Relaxed structures from a DFT study of N on C's site at the stacking fault (4,1) on (0001) in SiC (P63mc); 4H polytype

They can include metastable forms, forms that only their symmetry keeps from distorting, and reference structures, such as a clean host or a free molecule. Many lattices were held, and may come from another functional. Learned potentials proposed many of the starting structures, and made any amorphous part.

A periodic cell with the fault and a point defect at one site (107 C, 1 N and 108 Si atoms, charge +1), relaxed in r2SCAN:
216
Lattice="9.2277 -5.3276 0 0 10.6552 0 0 0 22.6585" pbc="T T T"
Si 4.614 -2.664 0.002
Si 7.69 -2.664 0.002
Si 0 0 0.002
Si 3.076 0 0.002
Si 6.152 0 0.003
Si 1.538 2.664 0.002
Si 4.614 2.664 0.002
Si 7.689 2.663 0.002
Si 0 5.327 0.002
Si 3.076 5.327 0.003
Si 6.152 5.327 0.002
Si 1.538 7.991 0.002
C 4.614 -2.664 1.896
C 7.69 -2.664 1.896
C 0 0 1.896
C 3.076 0 1.896
C 6.152 0 1.897
C 1.538 2.664 1.896
C 4.614 2.664 1.896
C 7.69 2.664 1.896
C 0 5.327 1.896
C 3.076 5.327 1.897
C 6.152 5.328 1.896
C 1.538 7.991 1.896
Si 6.152 -3.552 2.517
Si 1.538 -0.888 2.517
Si 4.613 -0.888 2.518
Si 7.69 -0.888 2.518
Si 0 1.776 2.517
Si 3.076 1.776 2.517
Si 6.152 1.776 2.518
Si 1.538 4.439 2.518
Si 4.614 4.439 2.518
Si 7.69 4.44 2.517
Si 0 7.103 2.517
Si 3.076 7.104 2.518
C 6.152 -3.552 4.408
C 1.537 -0.888 4.408
C 4.613 -0.888 4.409
C 7.69 -0.889 4.409
C 0 1.775 4.408
C 3.075 1.776 4.408
C 6.152 1.777 4.408
C 1.537 4.439 4.409
C 4.614 4.44 4.409
C 7.69 4.44 4.408
C 0 7.104 4.408
C 3.075 7.104 4.409
Si 7.689 -4.44 5.034
Si 3.074 -1.775 5.035
Si 6.151 -1.776 5.034
Si 1.538 0.888 5.034
Si 4.614 0.888 5.034
Si 7.69 0.887 5.034
Si 0 3.55 5.035
Si 3.076 3.552 5.034
Si 6.153 3.553 5.035
Si 1.537 6.215 5.034
Si 4.613 6.216 5.034
Si 0 8.879 5.034
C 7.689 -4.439 6.934
C 3.073 -1.774 6.937
C 6.15 -1.775 6.932
C 1.538 0.888 6.934
C 4.614 0.889 6.931
C 7.69 0.887 6.932
C -0.001 3.548 6.937
C 3.077 3.552 6.931
C 6.154 3.554 6.937
C 1.537 6.214 6.932
C 4.613 6.217 6.932
C 0 8.879 6.934
Si 6.149 -3.55 7.549
Si 1.534 -0.886 7.55
Si 0 1.772 7.55
Si 3.078 1.777 7.549
Si 7.693 4.442 7.549
Si 0 7.101 7.549
Si 4.613 -0.886 7.55
Si 7.688 -0.889 7.55
Si 6.153 1.775 7.55
Si 1.539 4.439 7.55
Si 4.614 4.441 7.55
Si 3.074 7.103 7.55
C 6.15 -3.551 9.442
C 4.612 -0.887 9.444
C 7.689 -0.89 9.444
C 3.077 1.777 9.442
C 6.153 1.777 9.444
C 1.538 4.438 9.444
C 4.615 4.441 9.444
C 0 7.102 9.442
C 3.074 7.104 9.444
C 1.531 -0.884 9.461
C 0 1.769 9.461
C 7.696 4.443 9.461
Si 0 0 10.041
Si 4.611 -2.662 10.065
Si 7.684 -2.662 10.063
Si 3.08 0.004 10.063
Si 6.151 0 10.065
Si 1.544 2.665 10.063
Si 4.616 2.665 10.065
Si 7.691 2.658 10.063
Si 0 5.325 10.065
Si 3.075 5.328 10.065
Si 6.148 5.332 10.063
Si 1.536 7.986 10.063
C 4.614 -2.664 11.956
C 7.701 -2.678 11.954
N 0 0 11.959
C 3.058 -0.003 11.954
C 6.152 0 11.955
C 1.526 2.65 11.954
C 4.613 2.664 11.956
C 7.696 2.681 11.954
C 0 5.328 11.956
C 3.076 5.328 11.955
C 6.17 5.324 11.954
C 1.532 8.009 11.954
Si 7.67 -4.428 12.592
Si 3.08 -1.778 12.589
Si 6.151 -1.777 12.587
Si 1.557 0.899 12.592
Si 4.613 0.89 12.587
Si 7.692 0.888 12.587
Si 6.148 3.549 12.589
Si 0 3.556 12.59
Si 3.077 3.55 12.587
Si 1.536 6.216 12.587
Si 4.615 6.217 12.587
Si 0 8.857 12.592
C 7.702 -4.447 14.456
C 3.077 -1.776 14.47
C 6.155 -1.777 14.469
C 1.526 0.881 14.456
C 4.612 0.886 14.469
C 7.689 0.89 14.468
C 0 3.553 14.47
C 3.073 3.551 14.469
C 6.151 3.551 14.47
C 1.538 6.218 14.469
C 4.616 6.214 14.469
C 0 8.894 14.456
Si 6.151 -3.551 15.102
Si 1.543 -0.891 15.108
Si 4.616 -0.889 15.107
Si 7.69 -0.886 15.107
Si 0 1.782 15.108
Si 3.077 1.777 15.102
Si 6.15 1.775 15.107
Si 1.538 4.442 15.107
Si 4.612 4.439 15.107
Si 7.684 4.436 15.108
Si 0 7.102 15.102
Si 3.077 7.103 15.107
C 6.156 -3.554 16.989
C 1.538 -0.888 16.991
C 4.615 -0.889 16.993
C 7.69 -0.887 16.993
C 0 1.775 16.992
C 3.072 1.774 16.989
C 6.151 1.776 16.993
C 1.538 4.441 16.993
C 4.613 4.439 16.993
C 7.69 4.44 16.991
C 0 7.107 16.988
C 3.077 7.103 16.993
Si 7.69 -4.44 17.629
Si 3.077 -1.777 17.628
Si 6.153 -1.776 17.627
Si 1.538 0.887 17.628
Si 4.613 0.887 17.627
Si 7.689 0.889 17.627
Si 0 3.553 17.628
Si 3.075 3.552 17.627
Si 6.15 3.551 17.628
Si 1.539 6.217 17.627
Si 4.615 6.214 17.627
Si 0 8.88 17.628
C 7.69 -4.44 19.516
C 3.076 -1.776 19.516
C 6.152 -1.777 19.515
C 1.538 0.888 19.516
C 4.613 0.888 19.515
C 7.69 0.888 19.515
C 0 3.551 19.516
C 3.076 3.551 19.515
C 6.152 3.552 19.516
C 1.538 6.216 19.515
C 4.614 6.216 19.516
C 0 8.879 19.516
Si 6.152 -3.552 20.144
Si 1.538 -0.888 20.145
Si 4.614 -0.888 20.144
Si 7.69 -0.888 20.144
Si 0 1.776 20.145
Si 3.076 1.776 20.144
Si 6.152 1.775 20.144
Si 1.538 4.439 20.144
Si 4.614 4.44 20.144
Si 7.69 4.439 20.145
Si 0 7.103 20.144
Si 3.076 7.103 20.144
C 6.152 -3.552 22.029
C 1.538 -0.888 22.029
C 4.614 -0.888 22.029
C 7.689 -0.888 22.029
C 0 1.776 22.029
C 3.076 1.776 22.029
C 6.152 1.775 22.029
C 1.538 4.44 22.029
C 4.614 4.44 22.029
C 7.69 4.439 22.029
C 0 7.103 22.029
C 3.076 7.103 22.029

A periodic cell with the fault and a point defect at one site (107 C, 1 N and 108 Si atoms, charge +1), relaxed in r2SCAN:
216
Lattice="9.2277 -5.3276 0 0 10.6552 0 0 0 22.6585" pbc="T T T"
Si 4.614 -2.664 0.003
Si 7.69 -2.664 0.004
Si 0 0 0.004
Si 3.076 -0.001 0.004
Si 6.152 0 0.003
Si 1.538 2.664 0.004
Si 4.614 2.664 0.004
Si 7.69 2.664 0.003
Si 0 5.328 0.003
Si 3.076 5.328 0.003
Si 6.152 5.327 0.003
Si 1.538 7.991 0.004
C 4.614 -2.664 1.895
C 7.69 -2.664 1.895
C 0 0 1.895
C 3.076 0 1.895
C 6.152 0 1.895
C 1.538 2.664 1.895
C 4.614 2.664 1.895
C 7.69 2.664 1.895
C 0 5.327 1.895
C 3.076 5.327 1.894
C 6.152 5.327 1.895
C 1.538 7.991 1.895
Si 6.152 -3.552 2.519
Si 1.538 -0.888 2.519
Si 4.614 -0.888 2.519
Si 7.69 -0.888 2.519
Si 0 1.776 2.519
Si 3.076 1.776 2.519
Si 6.152 1.776 2.519
Si 1.538 4.44 2.519
Si 4.614 4.439 2.519
Si 7.69 4.439 2.519
Si 0 7.103 2.519
Si 3.076 7.103 2.519
C 6.153 -3.552 4.407
C 1.538 -0.889 4.407
C 4.614 -0.889 4.407
C 7.69 -0.889 4.407
C 0.001 1.775 4.407
C 3.076 1.775 4.406
C 6.152 1.775 4.407
C 1.539 4.439 4.407
C 4.615 4.439 4.407
C 7.691 4.439 4.407
C 0.001 7.103 4.407
C 3.076 7.103 4.407
Si 7.691 -4.44 5.036
Si 3.076 -1.777 5.035
Si 6.152 -1.776 5.036
Si 1.539 0.887 5.035
Si 4.614 0.887 5.035
Si 7.69 0.887 5.035
Si 0.001 3.551 5.035
Si 3.077 3.551 5.035
Si 6.153 3.551 5.036
Si 1.539 6.214 5.036
Si 4.615 6.215 5.035
Si 0.001 8.879 5.036
C 7.691 -4.44 6.932
C 3.076 -1.777 6.932
C 6.151 -1.776 6.933
C 1.539 0.887 6.932
C 4.615 0.887 6.932
C 7.691 0.887 6.931
C 0 3.551 6.932
C 3.077 3.551 6.932
C 6.154 3.552 6.933
C 1.539 6.213 6.932
C 4.615 6.215 6.931
C 0.001 8.879 6.932
Si 6.152 -3.552 7.551
Si 1.539 -0.889 7.55
Si 4.613 -0.888 7.552
Si 7.69 -0.888 7.551
Si 0.001 1.775 7.55
Si 3.077 1.775 7.55
Si 6.153 1.775 7.551
Si 1.539 4.437 7.552
Si 4.615 4.439 7.55
Si 7.692 4.44 7.552
Si 0.001 7.102 7.551
Si 3.077 7.102 7.551
C 6.152 -3.552 9.443
C 1.539 -0.889 9.446
C 4.612 -0.887 9.449
C 7.69 -0.888 9.443
C 0.001 1.775 9.446
C 3.077 1.775 9.446
C 6.153 1.776 9.443
C 1.539 4.436 9.449
C 4.616 4.439 9.443
C 7.693 4.44 9.449
C 0.001 7.102 9.443
C 3.077 7.102 9.443
Si 7.688 -2.663 10.063
Si 0.004 0.001 10.063
Si 3.074 0.001 10.063
Si 6.152 0.001 10.064
Si 1.539 2.66 10.063
Si 4.617 2.664 10.063
Si 7.692 2.662 10.064
Si 0 5.326 10.064
Si 3.078 5.326 10.064
Si 6.153 5.328 10.064
Si 1.539 7.988 10.063
Si 4.613 7.99 10.064
C 4.613 -2.664 11.958
C 7.689 -2.663 11.957
C 0.007 0.003 11.975
C 3.07 0.003 11.975
C 6.151 0.001 11.958
C 1.539 2.656 11.975
C 4.616 2.664 11.957
C 7.692 2.664 11.958
C 0.001 5.325 11.958
C 3.077 5.325 11.958
C 6.154 5.328 11.958
C 1.539 7.989 11.957
Si 7.686 -4.436 12.576
Si 6.151 -1.775 12.579
Si 9.223 -1.775 12.576
Si 1.539 0.888 12.555
Si 4.619 0.892 12.576
Si 7.691 0.887 12.579
Si 3.083 3.552 12.577
Si 6.155 3.552 12.579
Si 1.539 6.213 12.579
Si 4.615 6.215 12.579
Si 0.002 8.873 12.576
Si 3.075 8.873 12.576
C 7.709 -4.443 14.467
C 3.07 -1.759 14.467
C 6.153 -1.776 14.469
N 1.539 0.888 14.471
C 4.596 0.884 14.467
C 7.69 0.888 14.469
C 0.013 3.537 14.467
C 3.065 3.537 14.467
C 6.152 3.551 14.469
C 1.538 6.216 14.469
C 4.615 6.215 14.469
C 0.007 8.897 14.467
Si 6.154 -3.55 15.106
Si 9.21 -3.541 15.111
Si 4.618 -0.891 15.107
Si 7.69 -0.891 15.106
Si 3.095 1.786 15.111
Si 6.151 1.777 15.106
Si 1.539 4.444 15.107
Si 4.615 4.437 15.106
Si 7.686 4.437 15.107
Si 0.003 7.104 15.106
Si 3.074 7.104 15.106
Si 1.539 9.746 15.111
C 6.155 -3.553 16.993
C 1.538 -0.876 16.98
C 4.616 -0.889 16.992
C 7.692 -0.89 16.993
C 0.011 1.77 16.98
C 3.066 1.77 16.98
C 6.15 1.775 16.993
C 1.538 4.442 16.993
C 4.612 4.438 16.993
C 7.688 4.438 16.992
C 0.001 7.106 16.992
C 3.076 7.106 16.993
Si 3.081 -1.776 17.627
Si 6.154 -1.777 17.629
Si 1.539 0.888 17.637
Si 4.617 0.884 17.627
Si 7.69 0.888 17.628
Si 0.003 3.556 17.627
Si 3.074 3.556 17.627
Si 6.15 3.55 17.63
Si 9.223 3.552 17.627
Si 1.538 6.219 17.63
Si 4.614 6.216 17.628
Si 7.688 6.211 17.627
C 7.692 -4.438 19.513
C 3.074 -1.775 19.513
C 6.151 -1.776 19.516
C 1.538 0.888 19.517
C 4.612 0.889 19.513
C 7.69 0.888 19.515
C 0 3.55 19.513
C 3.076 3.549 19.513
C 6.152 3.552 19.516
C 1.538 6.215 19.516
C 4.614 6.216 19.515
C 0.002 8.881 19.513
Si 6.152 -3.551 20.145
Si 4.613 -0.888 20.145
Si 7.689 -0.888 20.145
Si -0.001 1.776 20.148
Si 3.077 1.776 20.147
Si 6.152 1.776 20.145
Si 1.538 4.439 20.145
Si 4.615 4.44 20.145
Si 7.69 4.44 20.145
Si 0 7.103 20.145
Si 3.076 7.103 20.145
Si 1.538 9.766 20.147
C 6.152 -3.552 22.027
C 1.538 -0.888 22.028
C 4.614 -0.888 22.027
C 7.69 -0.888 22.027
C 0 1.776 22.028
C 3.076 1.775 22.028
C 6.152 1.775 22.027
C 1.538 4.439 22.027
C 4.614 4.439 22.028
C 7.69 4.44 22.027
C 0 7.104 22.027
C 3.076 7.104 22.027

A periodic cell with the fault and a point defect at one site (107 C, 1 N and 108 Si atoms, charge +1), relaxed in r2SCAN:
216
Lattice="9.2277 -5.3276 0 0 10.6552 0 0 0 22.6585" pbc="T T T"
Si 4.614 -2.664 0
Si 7.69 -2.664 0
Si 0 0 0
Si 3.076 0 -0.001
Si 6.152 0 0
Si 1.538 2.664 -0.001
Si 4.614 2.664 -0.001
Si 7.69 2.663 0
Si 0 5.327 0
Si 3.076 5.327 0
Si 6.151 5.327 0
Si 1.538 7.992 0
C 4.614 -2.664 1.897
C 7.69 -2.665 1.897
C 0 -0.001 1.896
C 3.076 0 1.897
C 6.152 -0.001 1.896
C 1.538 2.663 1.897
C 4.614 2.663 1.897
C 7.69 2.663 1.897
C 0.001 5.327 1.897
C 3.076 5.327 1.896
C 6.151 5.327 1.897
C 1.538 7.991 1.897
Si 6.152 -3.553 2.515
Si 1.538 -0.888 2.515
Si 4.614 -0.888 2.515
Si 7.69 -0.889 2.515
Si 0.001 1.775 2.515
Si 3.076 1.775 2.513
Si 6.152 1.775 2.515
Si 1.539 4.439 2.516
Si 4.613 4.439 2.516
Si 7.69 4.439 2.515
Si 0 7.103 2.515
Si 3.076 7.103 2.515
C 6.152 -3.552 4.408
C 1.539 -0.887 4.411
C 4.614 -0.887 4.411
C 7.69 -0.889 4.407
C 0.002 1.775 4.411
C 3.076 1.775 4.409
C 6.15 1.775 4.411
C 1.539 4.438 4.411
C 4.613 4.438 4.411
C 7.69 4.439 4.407
C 0 7.103 4.408
C 3.076 7.102 4.407
Si 7.69 -4.441 5.032
Si 6.153 -1.777 5.032
Si 9.227 -1.776 5.032
Si 1.54 0.888 5.032
Si 4.612 0.888 5.032
Si 7.69 0.887 5.032
Si 3.076 3.549 5.032
Si 6.153 3.552 5.032
Si 1.538 6.215 5.032
Si 4.614 6.215 5.032
Si 0 8.879 5.032
Si 3.076 8.877 5.032
C 7.691 -4.44 6.931
C 6.15 -1.775 6.931
C 9.226 -1.776 6.93
C 1.543 0.891 6.947
C 4.609 0.891 6.947
C 7.688 0.888 6.931
C 3.076 3.545 6.948
C 6.153 3.552 6.931
C 1.538 6.213 6.931
C 4.613 6.213 6.931
C 0.001 8.88 6.931
C 3.076 8.877 6.93
Si 6.152 -3.552 7.549
Si 9.223 -3.548 7.547
Si 4.613 -0.894 7.547
Si 3.076 1.775 7.523
Si 6.156 1.779 7.547
Si 1.532 4.441 7.547
Si 4.62 4.441 7.548
Si 0 7.103 7.549
Si 1.539 9.761 7.547
Si 7.688 -0.887 7.55
Si 7.692 4.44 7.551
Si 3.076 7.101 7.55
C 6.152 -3.552 9.439
C 1.544 -0.871 9.438
C 4.608 -0.871 9.438
C 7.69 -0.888 9.44
C 0.018 1.772 9.438
N 3.076 1.776 9.44
C 6.134 1.772 9.438
C 1.55 4.426 9.438
C 4.601 4.426 9.438
C 7.689 4.439 9.44
C 0 7.103 9.439
C 3.075 7.103 9.44
Si 7.691 -2.663 10.072
Si 3.076 -0.022 10.077
Si 6.156 -0.002 10.074
Si 1.519 2.675 10.076
Si 4.633 2.675 10.076
Si 7.688 2.665 10.073
Si -0.001 5.326 10.072
Si 3.076 5.332 10.075
Si 6.152 5.325 10.073
Si 9.223 5.325 10.075
Si 1.54 7.992 10.072
Si 4.612 7.991 10.072
C 3.076 0.015 11.941
C 1.55 2.656 11.942
C 4.601 2.656 11.942
C 4.614 -2.661 11.954
C 7.691 -2.666 11.954
C 6.153 -0.001 11.956
C 7.687 2.662 11.954
C 0.002 5.327 11.954
C 3.075 5.329 11.956
C 6.149 5.327 11.955
C 9.226 5.327 11.956
C 1.537 7.994 11.954
Si 6.153 -1.777 12.588
Si 9.226 -1.775 12.582
Si 1.532 0.885 12.588
Si 4.619 0.885 12.588
Si 7.691 0.887 12.588
Si 3.075 3.558 12.588
Si 6.152 3.552 12.582
Si 9.225 3.551 12.588
Si 1.537 6.218 12.588
Si 4.614 6.218 12.588
Si 7.688 6.215 12.587
Si 3.076 8.878 12.582
C 3.076 -1.77 14.464
C 6.153 -1.776 14.469
C 1.538 0.889 14.467
C 4.613 0.889 14.467
C 7.691 0.888 14.469
C 0.004 3.55 14.464
C 6.147 3.55 14.464
C 3.076 3.552 14.467
C 9.226 3.552 14.469
C 1.538 6.217 14.469
C 4.613 6.217 14.469
C 7.689 6.215 14.469
Si 6.152 -3.551 15.105
Si 9.227 -3.552 15.104
Si 1.536 -0.888 15.104
Si 4.615 -0.888 15.104
Si 7.691 -0.889 15.103
Si 3.075 1.776 15.104
Si 6.152 1.775 15.104
Si 1.538 4.441 15.104
Si 4.613 4.441 15.104
Si 7.688 4.439 15.103
Si 0 7.104 15.105
Si 3.076 7.106 15.103
C 6.152 -3.551 16.993
C 1.538 -0.887 16.992
C 4.614 -0.887 16.992
C 7.691 -0.888 16.992
C 0 1.776 16.992
C 3.076 1.777 16.992
C 6.152 1.776 16.992
C 1.538 4.44 16.992
C 4.614 4.44 16.992
C 7.689 4.439 16.991
C 0 7.104 16.993
C 3.076 7.106 16.991
Si 7.689 -4.44 17.625
Si 3.076 -1.774 17.625
Si 6.152 -1.775 17.625
Si 1.538 0.889 17.625
Si 4.614 0.889 17.625
Si 7.69 0.888 17.625
Si 0.001 3.552 17.625
Si 3.076 3.553 17.626
Si 6.151 3.552 17.625
Si 1.538 6.217 17.625
Si 4.614 6.217 17.625
Si -0.001 8.88 17.625
C 7.69 -4.44 19.516
C 3.076 -1.775 19.516
C 6.152 -1.776 19.516
C 1.538 0.888 19.517
C 4.614 0.888 19.516
C 7.69 0.888 19.517
C 0 3.552 19.516
C 3.076 3.552 19.516
C 6.152 3.552 19.517
C 1.538 6.216 19.517
C 4.614 6.216 19.517
C 0 8.88 19.517
Si 6.152 -3.551 20.142
Si 1.538 -0.888 20.142
Si 4.614 -0.888 20.142
Si 7.69 -0.888 20.142
Si 0 1.776 20.142
Si 3.076 1.776 20.142
Si 6.152 1.776 20.142
Si 1.538 4.44 20.141
Si 4.614 4.44 20.141
Si 7.69 4.44 20.142
Si 0 7.104 20.142
Si 3.076 7.104 20.142
C 6.152 -3.552 22.03
C 1.538 -0.888 22.03
C 4.614 -0.888 22.029
C 7.69 -0.888 22.03
C 0 1.775 22.029
C 3.076 1.776 22.03
C 6.152 1.775 22.029
C 1.538 4.439 22.029
C 4.614 4.439 22.029
C 7.69 4.439 22.03
C 0 7.103 22.03
C 3.076 7.103 22.03

A periodic cell with the fault and a point defect at one site (107 C, 1 N and 108 Si atoms, charge +1), relaxed in r2SCAN:
216
Lattice="9.2277 -5.3276 0 0 10.6552 0 0 0 22.6585" pbc="T T T"
Si 4.614 -2.664 0.003
Si 7.69 -2.665 0.003
Si 0 -0.001 0.004
Si 3.076 -0.002 0.005
Si 6.153 -0.001 0.005
Si 1.538 2.664 0.005
Si 4.615 2.664 0.005
Si 7.69 2.663 0.003
Si 0.001 5.327 0.003
Si 3.076 5.328 0.004
Si 6.152 5.327 0.003
Si 1.538 7.991 0.003
C 4.614 -2.663 1.892
C 7.691 -2.665 1.892
C 0 0 1.893
C 3.076 0 1.893
C 6.152 0 1.893
C 1.538 2.663 1.893
C 4.614 2.664 1.893
C 7.69 2.663 1.892
C 0.001 5.327 1.892
C 3.076 5.327 1.893
C 6.151 5.327 1.892
C 1.538 7.992 1.892
Si 6.152 -3.552 2.52
Si 1.538 -0.888 2.521
Si 4.615 -0.888 2.521
Si 7.69 -0.889 2.52
Si 0 1.775 2.521
Si 3.076 1.776 2.521
Si 6.152 1.775 2.52
Si 1.538 4.439 2.521
Si 4.614 4.44 2.521
Si 7.69 4.439 2.52
Si 0 7.103 2.52
Si 3.076 7.104 2.52
C 6.152 -3.552 4.405
C 1.538 -0.888 4.406
C 4.614 -0.888 4.406
C 7.69 -0.888 4.405
C 0 1.776 4.405
C 3.076 1.776 4.405
C 6.152 1.776 4.405
C 1.538 4.439 4.406
C 4.614 4.439 4.406
C 7.69 4.439 4.405
C 0 7.103 4.405
C 3.076 7.103 4.405
Si 7.69 -4.44 5.037
Si 3.076 -1.777 5.037
Si 6.152 -1.776 5.037
Si 1.538 0.888 5.037
Si 4.614 0.888 5.037
Si 7.69 0.888 5.037
Si 0 3.551 5.037
Si 3.076 3.551 5.037
Si 6.152 3.551 5.037
Si 1.538 6.215 5.037
Si 4.614 6.215 5.037
Si 0 8.879 5.037
C 7.69 -4.44 6.931
C 3.076 -1.777 6.931
C 6.152 -1.776 6.93
C 1.538 0.888 6.931
C 4.614 0.887 6.931
C 7.689 0.888 6.93
C 0 3.551 6.931
C 3.076 3.551 6.931
C 6.152 3.551 6.931
C 1.538 6.215 6.93
C 4.614 6.215 6.93
C 0 8.879 6.931
Si 6.152 -3.552 7.552
Si 1.538 -0.888 7.552
Si 4.614 -0.889 7.553
Si 7.689 -0.888 7.553
Si 0 1.775 7.553
Si 3.076 1.775 7.552
Si 6.152 1.775 7.553
Si 1.538 4.439 7.553
Si 4.614 4.439 7.553
Si 7.69 4.44 7.553
Si 0 7.103 7.552
Si 3.076 7.102 7.553
C 6.152 -3.552 9.443
C 1.538 -0.888 9.444
C 4.614 -0.889 9.444
C 7.688 -0.888 9.444
C 0 1.776 9.444
C 3.076 1.775 9.444
C 6.152 1.776 9.444
C 1.538 4.439 9.444
C 4.614 4.439 9.444
C 7.691 4.44 9.444
C 0 7.103 9.443
C 3.076 7.102 9.445
Si 7.689 -2.664 10.065
Si 0.002 0 10.067
Si 3.076 -0.001 10.065
Si 6.15 0 10.067
Si 1.538 2.663 10.065
Si 4.614 2.663 10.065
Si 7.69 2.664 10.065
Si -0.001 5.328 10.065
Si 3.076 5.325 10.066
Si 6.152 5.327 10.065
Si 1.538 7.99 10.065
Si 4.614 7.99 10.065
C 7.689 -2.664 11.958
C 0.003 0.001 11.964
C 3.076 -0.001 11.961
C 6.149 0.001 11.964
C 9.227 0 11.958
C 1.538 2.663 11.961
C 4.614 2.663 11.961
C 7.691 2.664 11.958
C 3.076 5.324 11.964
C 6.153 5.327 11.958
C 1.538 7.99 11.958
C 4.614 7.989 11.958
Si 7.69 -4.439 12.578
Si 6.151 -1.777 12.578
Si 9.225 -1.775 12.576
Si 1.541 0.889 12.578
Si 4.611 0.889 12.578
Si 7.69 0.889 12.578
Si 3.076 3.548 12.579
Si 6.154 3.552 12.577
Si 1.537 6.214 12.578
Si 4.615 6.214 12.578
Si 0.001 8.878 12.578
Si 3.076 8.876 12.576
C 7.691 -4.439 14.472
C 6.15 -1.776 14.472
C 9.226 -1.776 14.47
C 1.544 0.89 14.491
C 4.608 0.891 14.491
C 7.689 0.888 14.472
C 3.076 3.544 14.491
C 6.154 3.552 14.47
C 1.538 6.212 14.472
C 4.614 6.212 14.472
C 0.002 8.879 14.472
C 3.076 8.876 14.47
Si 6.152 -3.553 15.098
Si 9.223 -3.548 15.096
Si 4.612 -0.896 15.096
Si 7.688 -0.888 15.098
Si 3.076 1.775 15.075
Si 6.157 1.78 15.096
Si 1.532 4.44 15.096
Si 4.621 4.44 15.096
Si 7.692 4.44 15.098
Si 0 7.102 15.098
Si 3.076 7.1 15.098
Si 1.54 9.76 15.096
C 6.152 -3.553 16.993
C 1.552 -0.876 16.991
C 4.601 -0.876 16.99
C 7.689 -0.888 16.992
C 0.018 1.78 16.991
N 3.076 1.775 16.991
C 6.134 1.78 16.991
C 1.543 4.42 16.991
C 4.61 4.42 16.991
C 7.692 4.439 16.992
C 0.001 7.102 16.993
C 3.076 7.101 16.992
Si 7.692 -4.442 17.628
Si 6.152 -1.775 17.628
Si 9.222 -1.774 17.63
Si 1.519 0.876 17.631
Si 4.634 0.876 17.631
Si 7.688 0.886 17.628
Si 3.076 3.573 17.631
Si 6.158 3.554 17.63
Si 1.541 6.213 17.628
Si 4.612 6.213 17.628
Si 0.001 8.88 17.628
Si 3.076 8.872 17.63
C 7.693 -4.439 19.515
C 6.15 -1.775 19.514
C 9.226 -1.775 19.515
C 1.549 0.893 19.501
C 4.604 0.893 19.501
C 7.687 0.888 19.514
C 3.076 3.539 19.502
C 6.155 3.552 19.515
C 1.539 6.212 19.515
C 4.614 6.212 19.515
C 0.003 8.88 19.515
C 3.077 8.876 19.515
Si 6.152 -3.553 20.145
Si 9.226 -3.548 20.145
Si 4.612 -0.893 20.145
Si 7.687 -0.887 20.147
Si 6.154 1.779 20.144
Si 1.533 4.438 20.144
Si 4.619 4.438 20.145
Si 7.693 4.441 20.147
Si 0 7.103 20.145
Si 3.076 7.099 20.147
Si 1.541 9.762 20.144
Si 3.077 1.775 20.154
C 6.152 -3.552 22.026
C 1.539 -0.886 22.024
C 4.614 -0.886 22.024
C 7.69 -0.889 22.027
C 0.003 1.774 22.024
C 3.076 1.775 22.027
C 6.15 1.774 22.024
C 1.54 4.438 22.024
C 4.612 4.438 22.024
C 7.69 4.439 22.027
C 0 7.103 22.026
C 3.076 7.103 22.027
